Relaxed structures: Pm-3m NdCd(111) on P63/mmc Pm(0001)

4 cells of NdCd(111) on 9 of Pm(0001), with [1-10] along [11-20]; the film is strained by +1.6% and +1.6% in the plane and −1.1% along its normal. The learned potential PET-MAD placed the film on the substrate, for up to three pairs of terminations. DFT then relaxed up to 6 Å on each side of the interface, with the rest of the substrate held and the rest of the film rigid, and the same atoms of each slab alone.

The interface (24 Cd, 24 Nd and 36 Pm atoms), relaxed in r2SCAN+rVV10:
84
Lattice="10.9814 0 0 -5.4907 9.5102 0 0 0 38.4" pbc="T T F"
Pm 0.015 2.107 7.659
Pm 3.676 2.107 7.659
Pm 7.336 2.107 7.659
Pm -1.815 5.277 7.659
Pm 1.845 5.277 7.659
Pm 5.506 5.277 7.659
Pm -3.645 8.447 7.659
Pm 0.015 8.447 7.659
Pm 3.676 8.447 7.659
Pm -1.811 3.161 10.516
Pm 1.849 3.161 10.516
Pm 5.51 3.161 10.516
Pm -3.641 6.331 10.516
Pm 0.019 6.331 10.516
Pm 3.68 6.331 10.516
Pm -5.472 9.501 10.516
Pm -1.811 9.501 10.516
Pm 1.849 9.501 10.516
Pm 3.624 4.2 13.187
Pm 1.861 0.953 13.471
Pm 5.437 0.995 13.474
Pm 9.116 1.071 13.515
Pm -0.066 4.303 13.478
Pm 7.316 4.272 13.463
Pm 1.728 7.397 13.476
Pm 5.517 7.378 13.469
Pm -1.858 7.367 14.076
Pm 3.619 6.206 15.944
Pm 1.817 3.135 15.964
Pm 5.373 3.192 15.963
Pm 9.089 3.219 16.31
Pm 1.778 9.479 16.337
Pm 5.479 9.453 16.287
Pm 3.643 0.46 17.078
Pm 0.437 6.056 17.085
Pm 6.827 6.084 17.067
Cd 6.566 2.459 18.632
Cd 3.592 7.608 18.633
Cd 0.604 2.497 18.654
Cd -1.86 7.32 18.68
Nd 3.588 4.179 19.215
Nd -1.96 4.212 19.735
Nd -4.612 8.922 19.68
Nd 0.801 8.945 19.737
Cd 9.085 1.006 19.812
Cd 0.905 5.702 20.516
Cd 6.18 5.748 20.547
Cd 3.551 1.132 20.573
Nd 0.768 2.574 21.818
Nd 6.336 2.591 21.808
Nd -1.944 7.359 21.758
Nd 3.544 7.414 21.807
Cd 3.553 4.191 22.664
Cd -1.94 4.235 22.949
Cd -4.634 8.904 22.904
Cd 0.751 8.931 22.944
Nd 3.544 1.02 23.869
Nd 9.035 1.02 23.869
Nd 0.799 5.775 23.869
Nd 6.289 5.775 23.869
Cd 0.799 2.605 24.96
Cd 6.29 2.605 24.96
Cd -1.947 7.36 24.96
Cd 3.544 7.36 24.96
Nd -1.952 4.186 26.117
Nd 3.538 4.186 26.117
Nd -4.698 8.942 26.117
Nd 0.793 8.942 26.117
Cd 3.54 1.02 27.27
Cd 9.031 1.02 27.27
Cd 0.795 5.775 27.27
Cd 6.286 5.775 27.27
Nd 0.796 2.6 28.373
Nd 6.287 2.6 28.373
Nd -1.949 7.356 28.373
Nd 3.541 7.356 28.373
Cd -1.95 4.184 29.468
Cd 3.541 4.184 29.468
Cd -4.695 8.939 29.468
Cd 0.795 8.939 29.468
Nd 3.54 1.01 30.477
Nd 9.03 1.01 30.477
Nd 0.794 5.766 30.477
Nd 6.285 5.766 30.477

The strained slab of Pm-3m NdCd(111) alone (24 Cd and 24 Nd atoms), relaxed in r2SCAN+rVV10:
48
Lattice="10.9814 0 0 -5.4907 9.5102 0 0 0 25.6" pbc="T T F"
Cd 0.605 2.532 6.99
Cd 6.096 2.532 6.99
Cd -2.14 7.287 6.99
Cd 3.35 7.287 6.99
Nd -2.146 4.12 7.893
Nd 3.345 4.12 7.893
Nd -4.891 8.875 7.893
Nd 0.6 8.875 7.893
Cd 3.346 0.949 8.74
Cd 8.837 0.949 8.74
Cd 0.601 5.704 8.74
Cd 6.091 5.704 8.74
Nd 0.614 2.526 10.044
Nd 6.104 2.526 10.044
Nd -2.131 7.281 10.044
Nd 3.359 7.281 10.044
Cd -2.132 4.111 11.124
Cd 3.358 4.111 11.124
Cd -4.878 8.866 11.124
Cd 0.613 8.866 11.124
Nd 3.357 0.94 12.169
Nd 8.848 0.94 12.169
Nd 0.611 5.696 12.169
Nd 6.102 5.696 12.169
Cd 0.611 2.526 13.26
Cd 6.102 2.526 13.26
Cd -2.134 7.281 13.26
Cd 3.357 7.281 13.26
Nd -2.14 4.107 14.418
Nd 3.351 4.107 14.418
Nd -4.885 8.862 14.418
Nd 0.606 8.862 14.418
Cd 3.353 0.941 15.571
Cd 8.844 0.941 15.571
Cd 0.608 5.696 15.571
Cd 6.098 5.696 15.571
Nd 0.609 2.521 16.674
Nd 6.099 2.521 16.674
Nd -2.137 7.276 16.674
Nd 3.354 7.276 16.674
Cd -2.137 4.104 17.769
Cd 3.353 4.104 17.769
Cd -4.883 8.86 17.769
Cd 0.608 8.86 17.769
Nd 3.352 0.931 18.778
Nd 8.843 0.931 18.778
Nd 0.607 5.686 18.778
Nd 6.098 5.686 18.778

The interface (24 Cd, 24 Nd and 36 Pm atoms), relaxed in r2SCAN+rVV10:
84
Lattice="10.9814 0 0 -5.4907 9.5102 0 0 0 38.4" pbc="T T F"
Pm 0.015 2.107 7.68
Pm 3.676 2.107 7.68
Pm 7.336 2.107 7.68
Pm -1.815 5.277 7.68
Pm 1.845 5.277 7.68
Pm 5.506 5.277 7.68
Pm -3.645 8.447 7.68
Pm 0.015 8.447 7.68
Pm 3.676 8.447 7.68
Pm -1.811 3.161 10.538
Pm 1.849 3.161 10.538
Pm 5.51 3.161 10.538
Pm -3.641 6.331 10.538
Pm 0.019 6.331 10.538
Pm 3.68 6.331 10.538
Pm -5.472 9.501 10.538
Pm -1.811 9.501 10.538
Pm 1.849 9.501 10.538
Pm 5.384 7.49 13.286
Pm 7.264 4.157 13.395
Pm -1.768 7.485 13.413
Pm 1.819 1.071 13.53
Pm 3.652 4.258 13.534
Pm 9.098 1.069 13.601
Pm -0.078 4.279 13.578
Pm 1.774 7.451 13.616
Pm 5.468 1.102 13.974
Pm 7.195 6.399 15.756
Pm 3.766 6.435 16.235
Pm 5.499 9.391 16.267
Pm 1.814 3.206 16.467
Pm 8.896 3.322 16.494
Pm -0.235 6.411 16.531
Pm 5.386 3.508 16.747
Pm -2.142 9.442 16.722
Pm 1.965 9.442 16.824
Nd -3.322 6.221 18.825
Nd 5.222 1.258 18.924
Nd -0.468 1.559 18.934
Nd 2.161 6.082 18.942
Cd 4.871 7.827 19.049
Cd 2.542 2.842 19.538
Cd 7.7 3.018 19.511
Cd -0.516 7.752 19.504
Nd -0.428 4.549 20.68
Nd 5.036 4.692 20.662
Nd -3.308 9.252 20.665
Nd 2.356 9.289 20.789
Cd 4.924 1.471 21.944
Cd -0.479 1.427 22.005
Cd -3.139 6.113 21.974
Cd 2.248 6.158 22.009
Nd 5.032 7.738 22.829
Nd 2.276 2.992 22.899
Nd 7.736 2.985 22.88
Nd -0.481 7.779 22.871
Cd -0.489 4.59 23.995
Cd 5.002 4.59 23.995
Cd -3.234 9.345 23.995
Cd 2.256 9.345 23.995
Nd -0.489 1.419 25.085
Nd 5.002 1.419 25.085
Nd -3.234 6.174 25.085
Nd 2.256 6.174 25.085
Cd 2.254 3.007 26.291
Cd 7.745 3.007 26.291
Cd -0.491 7.763 26.291
Cd 5 7.763 26.291
Nd -0.495 4.587 27.303
Nd 4.996 4.587 27.303
Nd -3.24 9.342 27.303
Nd 2.251 9.342 27.303
Cd -0.497 1.412 28.675
Cd 4.994 1.412 28.675
Cd -3.243 6.167 28.675
Cd 2.248 6.167 28.675
Nd 2.252 2.996 29.607
Nd 7.742 2.996 29.607
Nd -0.494 7.751 29.607
Nd 4.997 7.751 29.607
Cd -0.489 4.582 30.446
Cd 5.001 4.582 30.446
Cd -3.235 9.337 30.446
Cd 2.256 9.337 30.446

The strained slab of Pm-3m NdCd(111) alone (24 Cd and 24 Nd atoms), relaxed in r2SCAN+rVV10:
48
Lattice="10.9814 0 0 -5.4907 9.5102 0 0 0 25.6" pbc="T T F"
Nd 4.876 1.524 7.019
Nd -0.595 1.534 7.068
Nd -3.342 6.266 7.072
Nd 2.135 6.26 7.066
Cd 7.609 3.088 7.932
Cd -0.603 7.883 7.935
Cd 4.879 7.864 7.898
Cd 2.154 3.098 7.964
Nd -0.577 4.669 9.091
Nd 4.926 4.681 9.096
Nd -3.325 9.411 9.095
Nd 2.186 9.416 9.098
Cd -0.551 1.506 10.208
Cd 4.923 1.494 10.16
Cd -3.289 6.238 10.215
Cd 2.173 6.229 10.205
Nd 2.191 3.07 11.288
Nd 7.665 3.064 11.275
Nd -0.559 7.843 11.278
Nd 4.925 7.83 11.268
Cd -0.575 4.664 12.336
Cd 4.915 4.664 12.336
Cd -3.321 9.419 12.336
Cd 2.17 9.419 12.336
Nd -0.575 1.494 13.427
Nd 4.915 1.494 13.427
Nd -3.321 6.249 13.427
Nd 2.17 6.249 13.427
Cd 2.168 3.082 14.632
Cd 7.659 3.082 14.632
Cd -0.577 7.837 14.632
Cd 4.913 7.837 14.632
Nd -0.581 4.662 15.644
Nd 4.91 4.662 15.644
Nd -3.326 9.417 15.644
Nd 2.164 9.417 15.644
Cd -0.583 1.487 17.016
Cd 4.907 1.487 17.016
Cd -3.329 6.242 17.016
Cd 2.162 6.242 17.016
Nd 2.165 3.071 17.948
Nd 7.656 3.071 17.948
Nd -0.58 7.826 17.948
Nd 4.911 7.826 17.948
Cd -0.576 4.657 18.787
Cd 4.915 4.657 18.787
Cd -3.321 9.412 18.787
Cd 2.17 9.412 18.787
